Relaxed crystal structures

Al2AsP (Pna21), relaxed in r2SCAN+rVV10:
{"group": "Pna2_1", "cell": {"a": 6.797, "b": 7.856, "c": 6.458}, "sites": [["P", "4a", 0.0811, 0.1255, 0], ["As", "4a", 0.0847, 0.6244, 0.0003], ["Al", "4a", 0.0782, 0.1199, 0.3685], ["Al", "4a", 0.089, 0.6301, 0.3805]]}

LiAsN2 (I-42d), relaxed in r2SCAN+rVV10:
{"group": "I-42d", "cell": {"a": 4.688, "c": 7.827}, "sites": [["As", "4a", 0, 0, 0], ["Li", "4b", 0, 0, 0.5], ["N", "8d", 0.2002, 0.25, 0.125]]}

LiAl3As2S2 (Pmc21), relaxed in r2SCAN+rVV10:
{"group": "Pmc2_1", "cell": {"a": 3.873, "b": 13.627, "c": 6.452}, "sites": [["Li", "2b", 0.5, 0.085, 0.52], ["S", "2b", 0.5, 0.0865, 0.9064], ["Al", "2a", 0, 0.1635, 0.0176], ["S", "2a", 0, 0.1673, 0.3695], ["Al", "2a", 0, 0.3249, 0.4803], ["As", "2a", 0, 0.3259, 0.8597], ["Al", "2b", 0.5, 0.4155, -0.0172], ["As", "2b", 0.5, 0.4151, 0.36]]}

Be2AsBr (Pna21), relaxed in r2SCAN+rVV10:
{"group": "Pna2_1", "cell": {"a": 6.489, "b": 7.437, "c": 6.147}, "sites": [["As", "4a", 0.09, 0.1235, 0], ["Br", "4a", 0.0839, 0.6262, 0.0017], ["Be", "4a", 0.0639, 0.1035, 0.3511], ["Be", "4a", 0.0948, 0.6512, 0.393]]}

Zn2AsI (Pna21), relaxed in r2SCAN+rVV10:
{"group": "Pna2_1", "cell": {"a": 7.325, "b": 8.43, "c": 6.954}, "sites": [["As", "4a", 0.0928, 0.1238, 0], ["I", "4a", 0.0887, 0.6252, 0.0017], ["Zn", "4a", 0.0499, 0.0868, 0.334], ["Zn", "4a", 0.0992, 0.6632, 0.4117]]}

BeZnAsI (Pna21), relaxed in r2SCAN+rVV10:
{"group": "Pna2_1", "cell": {"a": 6.902, "b": 8.124, "c": 6.727}, "sites": [["As", "4a", 0.1065, 0.1478, 0], ["I", "4a", 0.0743, 0.6184, 0.0301], ["Zn", "4a", 0.0475, 0.0713, 0.3325], ["Be", "4a", 0.0863, 0.6489, 0.4199]]}

BeZnAsI (Cc), relaxed in r2SCAN+rVV10:
{"group": "Cc", "cell": {"a": 8.186, "b": 8.194, "c": 6.886, "beta": 125.11}, "sites": [["As", "4a", 0.988, 0.1016, 0], ["I", "4a", 0.5163, 0.1337, -0.0023], ["Be", "4a", 0.9073, 0.1006, 0.253], ["Zn", "4a", 0.3283, 0.1741, 0.2426]]}

BeZnAsI (Pna21), relaxed in r2SCAN+rVV10:
{"group": "Pna2_1", "cell": {"a": 7.046, "b": 8.256, "c": 6.594}, "sites": [["As", "4a", 0.0644, 0.0998, 0], ["I", "4a", 0.0982, 0.6338, 0.9692], ["Be", "4a", 0.053, 0.1053, 0.3329], ["Zn", "4a", 0.138, 0.6913, 0.3894]]}

BeZnAsI (P3m1), relaxed in r2SCAN+rVV10:
{"group": "P3m1", "cell": {"a": 4.076, "c": 6.896}, "sites": [["Zn", "1b", "1/3", "2/3", 0], ["As", "1c", "2/3", "1/3", 0.0342], ["Be", "1c", "2/3", "1/3", 0.3426], ["I", "1b", "1/3", "2/3", 0.5187]]}

Be3Zn5As4I4 (P1), relaxed in r2SCAN+rVV10:
{"group": "P1", "cell": {"a": 7.122, "b": 8.304, "c": 6.678, "alpha": 90.19, "beta": 90.18, "gamma": 89.95}, "sites": [["As", "1a", 0.0715, 0.106, 0], ["As", "1a", 0.9275, 0.8794, 0.54], ["As", "1a", 0.5684, 0.4024, 0.0382], ["As", "1a", 0.432, 0.5971, 0.5375], ["I", "1a", 0.105, 0.6366, 1.0082], ["I", "1a", 0.9006, 0.3796, 0.5063], ["I", "1a", 0.6035, 0.8655, 1.0071], ["I", "1a", 0.4268, 0.133, 0.5043], ["Zn", "1a", 0.0514, 0.0931, 0.3521], ["Be", "1a", 0.9484, 0.8902, 0.8655], ["Be", "1a", 0.5598, 0.3983, 0.3696], ["Be", "1a", 0.4511, 0.604, 0.8674], ["Zn", "1a", 0.1315, 0.6752, 0.4303], ["Zn", "1a", 0.8628, 0.3166, 0.9209], ["Zn", "1a", 0.627, 0.8074, 0.426], ["Zn", "1a", 0.3749, 0.1933, 0.9162]]}

BeZnAsI (P21/m), relaxed in r2SCAN+rVV10:
{"group": "P2_1/m", "cell": {"a": 3.917, "b": 3.913, "c": 12.153, "beta": 90.07}, "sites": [["Be", "2e", 0.2254, 0.25, 0.4907], ["Zn", "2e", 0.2448, 0.25, 0.73], ["As", "2e", 0.7221, 0.25, 0.3956], ["I", "2e", 0.7479, 0.25, 0.8699]]}
